Relaxed crystal structures

ZrCuAl (Imma), relaxed in PBEsol:
{"group": "Imma", "cell": {"a": 5.213, "b": 5.097, "c": 7.163}, "sites": [["Zr", "4e", 0, 0.25, 0.6253], ["Cu", "4a", 0, 0, 0], ["Al", "4c", 0.25, 0.25, 0.25]]}

ZrAuAl (P-6m2), relaxed in r2SCAN:
{"group": "P-6m2", "cell": {"a": 4.425, "c": 3.266}, "sites": [["Zr", "1a", 0, 0, 0], ["Au", "1d", "1/3", "2/3", 0.5], ["Al", "1f", "2/3", "1/3", 0.5]]}

HfZrIr (I4mm), relaxed in r2SCAN:
{"group": "I4mm", "cell": {"a": 3.285, "c": 10.551}, "sites": [["Ir", "2a", 0, 0, 0], ["Zr", "2a", 0, 0, 0.3406], ["Hf", "2a", 0, 0, 0.6506]]}

HfZrIr (I4/mmm), relaxed in r2SCAN:
{"group": "I4/mmm", "cell": {"a": 4.319, "c": 13.342}, "sites": [["Hf", "4c", 0, 0.5, 0], ["Zr", "4e", 0, 0, 0.3161], ["Ir", "4e", 0, 0, 0.1269]]}
